Relaxed structures: amorphous Ca44Co36Zr20

A learned potential made each cell by melting and quenching, and DFT then relaxed it at 0 K.

A cell of the glass, with its volume free (Ca44Co36Zr20), relaxed in r2SCAN:
100
Lattice="13.8091 0 0 0 13.8091 0 0 0 13.8091" pbc="T T T"
Co 3.116 13.323 0.081
Co 4.582 1.927 0.199
Zr 4.018 4.345 0.201
Co 12.705 3.029 0.617
Ca 10.039 1.322 0.667
Ca 5.873 13.177 0.7
Co 13.263 0.866 0.883
Ca 2.997 7.351 1.477
Zr 1.009 4.261 1.613
Ca 13.512 9.642 1.705
Ca 9.913 8.6 1.868
Zr 12.032 12.751 1.892
Co 1.063 13.34 1.876
Ca 6.853 6.293 1.987
Co 3.257 0.594 2.086
Co 3.207 2.97 2.088
Ca 2.888 11.139 2.099
Ca 10.632 4.713 2.27
Co 1.206 1.886 2.627
Ca 6.377 9.893 2.715
Ca 6.057 2.386 2.836
Zr 12.611 1.912 3.148
Co 13.794 11.966 3.498
Ca 8.877 12.62 3.46
Ca 0.102 6.865 3.917
Ca 3.915 4.963 3.959
Co 3.19 1.929 4.209
Co 11.9 13.359 4.253
Ca 4.832 13.196 4.359
Zr 1.377 0.108 4.509
Ca 9.652 2.044 4.687
Ca 11.585 10.198 4.747
Zr 1.048 3.488 4.861
Co 12.333 4.213 4.861
Ca 10.438 6.789 5.383
Ca 4.26 8.13 5.426
Ca 1.272 10.142 5.587
Ca 7.287 4.804 5.799
Co 13.219 12.206 5.882
Co 2.126 5.721 6.081
Ca 7.618 9.865 6.078
Zr 12.556 0.941 6.184
Co 10.576 4.129 6.339
Co 13.597 5.736 6.282
Co 1.147 1.752 6.588
Zr 3.777 2.788 6.597
Co 3.438 0.494 6.723
Co 12.928 7.986 6.86
Ca 6.826 0.781 6.975
Co 12.707 3.35 7.018
Ca 10.19 12.51 6.998
Co 12.761 10.322 7.405
Ca 4.465 11.754 7.538
Zr 1.368 13.213 7.641
Co 9.284 5.267 7.763
Zr 4.061 5.65 7.753
Zr 1.345 7.319 7.957
Zr 1.244 4.088 8.16
Zr 11.915 5.677 8.206
Co 12.779 12.563 8.229
Ca 7.395 7.224 8.618
Ca 10.452 8.895 8.592
Ca 10.142 2.556 8.658
Co 2.216 1.715 8.769
Zr 13.271 1.329 8.99
Co 4.156 3.634 9.05
Co 12.984 8.009 9.187
Ca 4.21 8.715 9.263
Zr 4.407 1.102 9.351
Ca 7.003 3.792 9.431
Ca 0.83 10.519 9.496
Co 12.793 3.776 9.646
Co 2.598 5.988 9.785
Co 9.764 5.7 9.866
Ca 7.462 10.871 9.911
Co 13.352 12.943 10.472
Ca 10.634 12.954 10.492
Co 11.641 6.857 10.611
Zr 0.249 5.735 10.712
Zr 1.771 0.251 10.836
Co 0.582 2.628 10.792
Zr 2.768 3.492 11.105
Ca 7.099 0.567 11.376
Ca 4.988 5.924 11.37
Ca 4.067 11.698 11.534
Co 5.065 2.684 11.744
Ca 11.998 9.59 11.73
Ca 10.983 4.017 11.924
Ca 1.979 8.189 12.048
Co 4 0.7 12.153
Zr 12.808 1.131 12.209
Ca 9.01 7.252 12.175
Co 0.203 3.772 12.747
Co 1.847 5.285 12.96
Ca 5.877 9.037 13.125
Ca 7.356 3.668 13.248
Ca 0.495 12.105 13.156
Ca 9.078 11.375 13.555
Ca 12.798 6.47 13.714
Zr 1.852 1.744 13.754

A cell of the glass, with its volume free (Ca44Co36Zr20), relaxed in r2SCAN:
100
Lattice="13.7318 0 0 0 13.7318 0 0 0 13.7318" pbc="T T T"
Ca 2.299 4.268 0.129
Ca 4.483 1.162 0.608
Ca 9.416 10.742 0.829
Ca 13.148 9.109 1.013
Ca 5.885 11.624 0.973
Ca 0.976 0.204 1.075
Ca 9.374 6.401 1.121
Ca 3.889 8.698 1.156
Ca 8.792 0.372 2.38
Ca 12.667 5.362 2.51
Ca 12.194 1.861 2.718
Ca 5.57 5.177 2.774
Ca 7.126 8.434 2.882
Ca 9.005 3.637 3.035
Ca 1.952 6.68 3.323
Ca 12.221 12.113 3.39
Ca 2.851 12.157 3.448
Ca 2.102 2.862 3.54
Ca 5.673 1.32 4.072
Ca 10.662 8.435 4.1
Co 0.594 0.228 4.171
Co 8.533 6.396 4.263
Ca 7.447 11.733 4.664
Co 13.031 3.659 4.869
Ca 0.605 9.477 4.966
Co 10.897 2.615 5.085
Ca 4.613 9.492 5.058
Co 8.652 1.869 5.374
Zr 10.813 5.224 5.357
Co 13.198 6.467 5.378
Co 1.173 4.99 5.513
Co 7.044 7.436 5.783
Zr 9.968 0.018 5.949
Co 0.403 12.453 5.911
Zr 2.393 0.472 5.972
Ca 4.279 6.312 6.02
Ca 7.545 4.33 6.058
Co 1.412 2.768 6.188
Co 4.634 12.979 6.233
Zr 12.982 1.289 6.252
Co 9.314 7.004 6.45
Zr 6.98 0.392 6.967
Ca 4.28 3.013 7.024
Zr 8.441 9.343 7.01
Ca 11.562 11.116 7.045
Zr 2.532 11.295 7.167
Zr 13.004 4.493 7.357
Zr 1.295 7.117 7.359
Zr 11.847 7.648 7.356
Co 3.16 8.896 7.435
Co 5.874 8.481 7.547
Co 8.433 11.998 7.508
Zr 10.255 2.778 7.634
Co 0.354 9.623 7.737
Co 1.999 4.648 7.765
Zr 5.869 11.267 7.822
Co 11.449 0.29 8.034
Co 10.248 5.46 8.01
Zr 7.588 6.619 8.336
Zr 1.398 2.309 8.557
Zr 4.131 13.687 8.611
Co 12.613 2.217 8.923
Co 9.724 7.883 9.002
Co 4.522 9.497 9.126
Ca 0.288 12.718 9.101
Zr 9.259 0.034 9.236
Co 9.528 10.24 9.305
Ca 4.092 6.661 9.359
Co 6.553 13.514 9.41
Co 13.724 7.395 9.501
Ca 7.215 2.717 9.583
Zr 1.834 9.353 9.648
Co 11.607 6.519 9.67
Co 3.249 11.528 9.665
Co 11.809 4.191 9.796
Co 11.096 12.12 9.76
Zr 0.771 5.103 9.939
Co 7.723 11.589 9.866
Zr 6.909 9.154 10.043
Co 10.378 2.425 10.282
Co 11.647 0.532 10.374
Ca 12.288 9.553 10.486
Ca 3.85 3.496 10.724
Ca 9.204 5.196 10.873
Zr 5.232 11.68 11.09
Co 4.117 9.206 11.292
Co 9.577 11.47 11.34
Ca 2.648 0.317 11.433
Ca 13.518 2.4 11.72
Ca 9.41 8.548 11.897
Ca 1.93 7.344 12.225
Co 7.532 10.852 12.186
Ca 7.862 0.025 12.296
Ca 12.371 5.992 12.402
Ca 5.929 6.735 12.524
Co 5.834 9.535 12.689
Ca 2.219 10.992 12.73
Ca 11.957 12.624 12.724
Ca 10.457 2.548 13.143
Ca 6.966 3.472 13.498

A cell of the glass, with its volume free (Ca44Co36Zr20), relaxed in r2SCAN:
100
Lattice="13.8168 0 0 0 13.8168 0 0 0 13.8168" pbc="T T T"
Ca 3.799 9.786 0.126
Ca 4.422 5.897 0.152
Ca 8.463 11.197 0.34
Ca 2.717 3.107 0.443
Ca 10.136 1.365 0.486
Ca 12.061 11.478 1.501
Ca 10.467 7.72 1.705
Ca 3.465 0.173 2.037
Ca 6.921 0.799 2.088
Ca 6.866 4.394 2.134
Ca 6.354 8.145 2.194
Ca 13.753 0.901 2.475
Ca 0.146 4.915 2.6
Ca 2.435 7.49 2.594
Ca 10.317 4.467 2.907
Co 4.82 2.785 3.041
Co 3.759 4.884 3.028
Ca 1.889 11.065 3.078
Ca 5.92 11.602 3.616
Ca 9.746 13.266 3.914
Zr 2.545 2.859 4.119
Ca 9.168 9.774 4.24
Co 4.258 9.408 4.284
Ca 12.833 8.861 4.509
Co 10.664 7.032 4.57
Co 2.445 0.323 4.71
Zr 7.961 2.409 4.724
Zr 8.227 6.592 4.742
Co 4.538 7.021 4.742
Co 12.382 5.635 4.813
Co 2.613 5.673 4.869
Co 6.342 8.637 4.881
Ca 11.694 2.236 5.03
Zr 5.027 1.131 5.144
Zr 5.352 4.37 5.161
Co 7.31 0.132 5.261
Co 0.587 1.623 5.256
Co 0.547 6.625 5.257
Zr 2.386 8.553 5.615
Ca 13.484 12.81 5.6
Co 7.983 4.485 6.1
Zr 0.321 4.056 6.177
Ca 3.305 11.815 6.248
Co 6.269 6.647 6.333
Co 2.958 3.941 6.433
Zr 10.576 4.979 6.541
Co 7.708 8.646 6.703
Ca 7.581 11.575 6.792
Zr 10.283 8.018 6.866
Zr 2.352 1.383 6.988
Co 6.843 2.304 6.953
Co 12.603 6.689 7.039
Zr 5.131 9.241 7.069
Co 1.372 5.963 7.315
Zr 3.858 6.415 7.403
Ca 9.382 0.831 7.492
Co 4.617 2.841 7.452
Co 8.458 6.472 7.524
Ca 11.343 10.999 8.05
Zr 0.462 8.403 8.078
Co 8.868 3.635 8.151
Zr 6.484 4.747 8.214
Co 2.829 9.033 8.168
Ca 5.508 0.194 8.413
Co 6.338 7.483 8.579
Ca 13.207 1.77 8.752
Zr 2.486 4.093 9.034
Co 11.899 7.856 9.031
Ca 1.074 11.816 9.079
Co 7.312 2.334 9.338
Zr 13.439 5.46 9.272
Ca 8.424 9.359 9.381
Zr 9.905 6.012 9.463
Co 2.317 6.839 9.593
Co 5.042 3.035 9.686
Co 4.427 7.95 9.704
Ca 4.637 10.839 10.013
Co 7.58 6.53 10.228
Co 12.958 9.583 10.169
Co 7.561 4.301 10.504
Ca 2.848 1.081 10.714
Ca 10.117 2.772 10.678
Zr 4.886 5.551 10.704
Co 13.703 7.51 10.787
Zr 1.874 9.057 10.846
Ca 8.223 13.309 10.757
Co 0.896 3.603 10.914
Co 3.189 3.768 11.525
Ca 11.792 12.232 11.467
Zr 1.754 5.924 11.821
Ca 10.795 8.572 11.809
Co 3.692 7.689 11.881
Ca 6.504 8.435 12.082
Ca 6.137 2.62 12.363
Ca 13.499 1.716 12.61
Ca 12.344 5.196 12.613
Ca 8.546 5.568 12.889
Ca 5.269 12.861 12.931
Ca 1.354 12.201 13.02
Ca 0.105 8.556 13.63

A cell of the glass, with its volume free (Ca44Co36Zr20), relaxed in r2SCAN:
100
Lattice="13.7908 0 0 0 13.7908 0 0 0 13.7908" pbc="T T T"
Ca 9.424 11.338 0.364
Ca 10.572 1.029 0.53
Co 0.57 6.619 0.518
Ca 0.204 1.504 0.643
Zr 11.726 6.501 0.715
Ca 8.497 7.662 0.746
Co 11.367 3.842 1.142
Co 13.55 4.541 1.135
Ca 5.749 9.978 1.144
Co 11.356 8.989 1.437
Ca 12.921 11.6 1.407
Ca 2.951 12.975 1.405
Ca 6.556 13.595 1.357
Ca 5.447 3.703 1.989
Ca 3.021 6.611 1.989
Zr 0.135 8.34 2.307
Co 12.059 0.125 2.911
Ca 8.573 2.491 3.092
Ca 2.015 3.275 3.18
Zr 12.046 2.596 3.323
Co 11.724 7.646 3.31
Ca 9.929 5.481 3.431
Zr 13.321 5.542 3.646
Ca 9.472 9.407 3.637
Ca 9.491 12.933 3.676
Zr 0.458 0.155 3.994
Ca 6.288 7.058 3.991
Ca 2.173 10.407 4.214
Co 12.159 12.317 4.523
Zr 12.53 9.767 4.742
Co 0.333 7.86 4.762
Ca 3.859 0.327 4.939
Ca 6.368 11.066 5.037
Co 0.047 2.519 5.1
Co 10.316 2.768 5.224
Ca 5.283 3.809 5.699
Ca 2.737 6.738 5.779
Zr 11.705 0.769 5.927
Co 0.15 5.756 6.141
Zr 11.764 7.066 6.141
Ca 8.054 0.893 6.345
Co 0.612 0.789 6.539
Zr 12.185 3.881 6.546
Ca 8.69 4.708 6.512
Zr 10.603 11.485 6.554
Zr 13.749 12.046 6.631
Ca 8.749 8.478 6.808
Ca 1.72 3.369 7.254
Zr 0.381 8.932 7.293
Co 11.652 9.312 7.323
Co 8.153 11.455 7.256
Ca 3.831 10.25 7.661
Ca 5.794 7.11 8.102
Co 11.004 5.409 8.2
Co 11.695 13.367 8.153
Co 13.097 1.619 8.258
Ca 2.726 13.592 8.292
Ca 6.122 12.856 8.541
Zr 13.553 6.058 8.624
Co 6.993 10.003 8.588
Co 0.99 11.106 8.829
Co 0.071 13.271 8.905
Ca 10.167 2.463 8.956
Co 9.564 10.223 9.016
Zr 9.434 12.821 8.99
Ca 5.784 2.679 9.193
Zr 10.809 7.701 9.323
Co 12.805 3.53 9.403
Zr 12.161 10.914 9.429
Co 13.163 8.473 9.586
Ca 8.365 5.413 9.976
Co 8.155 8.592 9.971
Ca 3.092 5.311 10.077
Ca 2.085 8.678 10.235
Co 11.486 5.142 10.412
Co 7.608 11.167 10.484
Ca 1.236 1.943 10.643
Co 0.415 4.585 10.857
Ca 11.846 0.272 11.043
Ca 5.588 9.053 11.183
Co 9.816 11.342 11.181
Co 13.381 9.634 11.615
Ca 0.944 12.162 11.635
Ca 7.868 0.301 11.702
Ca 4.498 12.326 11.655
Zr 13.415 6.865 11.769
Co 8.521 7.37 11.825
Co 10.528 6.289 12.112
Co 8.167 9.586 12.178
Co 11.882 11.278 12.168
Zr 10.797 8.902 12.266
Zr 12.298 3.92 12.492
Co 2.289 6.771 12.632
Ca 4.355 2.088 12.713
Co 6.954 11.474 12.679
Ca 5.352 6.013 12.835
Zr 1.703 4.528 13.163
Ca 8.822 4.162 13.33
Ca 2.135 9.446 13.635
Co 13.011 8.884 13.692

A cell of the glass, with its volume free (Ca44Co36Zr20), relaxed in r2SCAN:
100
Lattice="13.7776 0 0 0 13.7776 0 0 0 13.7776" pbc="T T T"
Ca 2.604 7.643 0.133
Zr 3.963 4.016 0.157
Ca 10.317 12.268 0.296
Ca 9.052 8.658 1.064
Ca 13.175 10.16 1.264
Co 4.892 13.123 1.295
Zr 1.294 0.416 1.436
Co 3.718 1.352 1.615
Ca 11.149 5.004 1.597
Ca 6.956 5.068 1.889
Ca 6.691 1.624 1.958
Ca 2.812 11.078 2.009
Zr 1.471 3.487 2.181
Co 3.346 5.377 2.327
Ca 11.675 1.17 2.361
Ca 4.996 7.831 2.491
Ca 0.621 6.586 2.759
Ca 6.881 11.362 2.793
Zr 4.136 3.227 3.66
Co 2.06 1.652 3.799
Ca 10.525 11.372 4.105
Ca 11.166 7.709 4.154
Ca 4.173 13.531 4.183
Co 1.922 4.264 4.564
Co 5.659 5.465 4.584
Ca 9.125 3.989 4.664
Ca 0.331 13.422 4.736
Ca 13.068 3.591 4.846
Zr 3.184 6.337 4.805
Ca 7.498 7.707 4.812
Co 6.37 3.37 4.851
Ca 0.595 9.905 4.939
Ca 7.81 0.531 5.055
Ca 4.221 9.368 5.947
Co 4.653 1.816 6.061
Ca 11.061 0.802 6.388
Zr 1.966 2.218 6.535
Co 5.273 6.686 6.486
Ca 0.013 6.905 6.66
Co 6.903 2.437 6.841
Zr 4.408 4.201 6.772
Co 1.856 4.796 6.77
Ca 7.3 11.277 7.053
Co 5.82 0.36 7.383
Ca 3.235 12.489 7.406
Co 9.095 2.65 7.47
Zr 7.371 5.008 7.519
Ca 9.565 7.985 7.479
Co 13.183 2.467 7.665
Ca 11.031 4.81 7.683
Ca 11.176 11.045 7.747
Zr 3.054 6.669 8.174
Co 3.808 1.341 8.306
Zr 8.173 0.572 8.491
Ca 0.035 13.457 8.54
Ca 0.949 9.808 8.74
Co 11.062 2.281 8.789
Zr 0.581 4.464 8.98
Ca 6.444 7.864 8.965
Co 5.007 5.326 9.088
Zr 5.869 2.66 9.23
Co 3.149 3.824 9.154
Co 1.61 1.984 9.261
Co 8.844 6.01 9.408
Co 0.973 7.051 9.721
Co 2.656 0.027 9.879
Co 13.052 1.981 9.975
Zr 8.939 3.297 9.964
Ca 11.922 7.626 9.992
Ca 5.385 12.978 10.113
Co 6.999 5.07 10.232
Ca 3.697 9.476 10.523
Ca 10.576 13.757 10.579
Co 7.609 1.34 10.79
Ca 8.764 10.166 10.93
Zr 11.981 3.921 10.984
Co 2.095 11.921 11.011
Co 4.822 4.363 11.247
Zr 2.487 5.529 11.212
Zr 3.456 2.165 11.251
Co 0.937 3.418 11.441
Co 1.2 8.558 11.449
Ca 13.033 10.973 11.584
Zr 0.796 0.498 11.796
Co 12.23 1.466 12.144
Ca 9.316 5.952 12.175
Zr 6.635 3.146 12.291
Ca 5.839 6.723 12.409
Ca 13.375 6.495 12.819
Co 2.01 10.4 12.781
Zr 3.365 13.132 13.042
Ca 7.035 13.382 13.024
Ca 9.75 2.275 13.239
Co 4.854 1.596 13.392
Ca 5.39 10.334 13.429
Co 2.147 2.062 13.454
Zr 13.479 2.948 13.633
Co 1.674 4.719 13.645
Co 0.881 12.199 13.59
Co 12.858 13.639 13.703

A cell of the glass, with its volume free (Ca44Co36Zr20), relaxed in r2SCAN:
100
Lattice="13.9081 0 0 0 13.9081 0 0 0 13.9081" pbc="T T T"
Ca 10.896 4.403 0.426
Ca 12.363 11.693 0.738
Ca 7.451 5.679 0.839
Ca 2.155 10.909 0.754
Zr 3.297 0.326 0.868
Ca 4.82 3.287 1.002
Ca 3.613 7.178 0.955
Ca 12.346 1.295 1.195
Ca 10.461 7.899 1.297
Co 0.743 13.71 1.465
Ca 8.888 10.982 1.67
Ca 0.216 5.734 1.938
Ca 6.548 0.142 2.12
Zr 6.527 8.512 2.393
Co 4.325 12.16 2.382
Ca 8.592 2.879 2.705
Co 4.285 9.778 2.719
Zr 1.285 1.939 3.027
Co 2.933 3.871 3.015
Co 9.441 5.486 3.011
Co 6.307 11.18 2.973
Co 2.275 13.193 3.001
Co 4.773 5.321 3.055
Co 3.847 1.258 3.326
Ca 13.648 9.254 3.333
Co 8.683 7.554 3.378
Co 2.572 6.14 3.549
Co 2.494 8.449 3.699
Co 4.621 7.527 3.885
Ca 9.681 13.536 3.88
Co 8.105 9.706 4.044
Zr 6.817 5.793 4.133
Ca 12.205 3.564 4.189
Zr 2.526 11.035 4.172
Ca 13.316 13.174 4.192
Zr 5.363 3 4.425
Co 1.175 4.32 4.508
Zr 5.059 12.986 4.754
Ca 11.043 6.807 4.941
Co 7.487 11.73 5.017
Zr 5.494 9.886 5.13
Co 2.833 2.802 5.182
Zr 0.743 6.695 5.274
Ca 10.572 10.281 5.282
Zr 2.298 0.074 5.453
Co 0.521 2.213 5.615
Zr 3.733 5.569 5.808
Zr 7.833 7.906 5.841
Co 4.603 1.249 6.125
Ca 8.931 4.035 6.056
Co 3.662 11.413 6.302
Ca 7.426 0.67 6.377
Co 5.33 7.589 6.441
Zr 2.893 8.782 6.403
Co 7.986 10.123 6.722
Ca 11.62 1.273 6.921
Co 0.318 0.42 7.011
Co 4.269 3.394 7.033
Co 6.217 11.765 7.009
Zr 1.219 4.156 7.331
Ca 0.825 11.426 7.296
Co 2.529 1.86 7.391
Co 1.814 6.697 7.501
Ca 6.466 5.467 8.038
Zr 4.104 13.356 7.952
Ca 13.326 8.218 8.054
Ca 9.275 12.028 8.089
Zr 6.013 9.323 8.185
Ca 11.858 4.691 8.389
Co 3.754 10.571 8.496
Co 0.182 2.112 8.71
Co 3.418 4.745 8.702
Ca 9.496 8.273 8.723
Co 1.634 0.172 8.777
Zr 3.843 7.154 8.789
Ca 5.742 2.152 9.033
Co 2.114 9.136 9.062
Ca 9.399 1.313 9.834
Zr 2.538 2.684 9.902
Ca 12.852 13.279 9.867
Zr 2.344 12.106 10.263
Ca 6.16 12.123 10.257
Ca 1.177 6.035 10.448
Co 3.849 0.253 10.468
Co 1.323 0.867 11.013
Ca 8.63 4.492 11.193
Ca 12.774 2.671 11.275
Ca 3.821 9.342 11.369
Ca 4.664 4.936 11.488
Ca 0.055 9.846 11.497
Ca 11.484 6.996 11.704
Ca 9.97 10.899 11.743
Ca 7.295 8.143 11.944
Ca 6.017 1.193 12.326
Co 3.232 1.411 12.352
Co 3.471 12.916 12.462
Zr 0.86 13.512 12.904
Ca 9.401 0.4 13.445
Ca 1.477 3.105 13.647
Ca 5.659 11.267 13.894
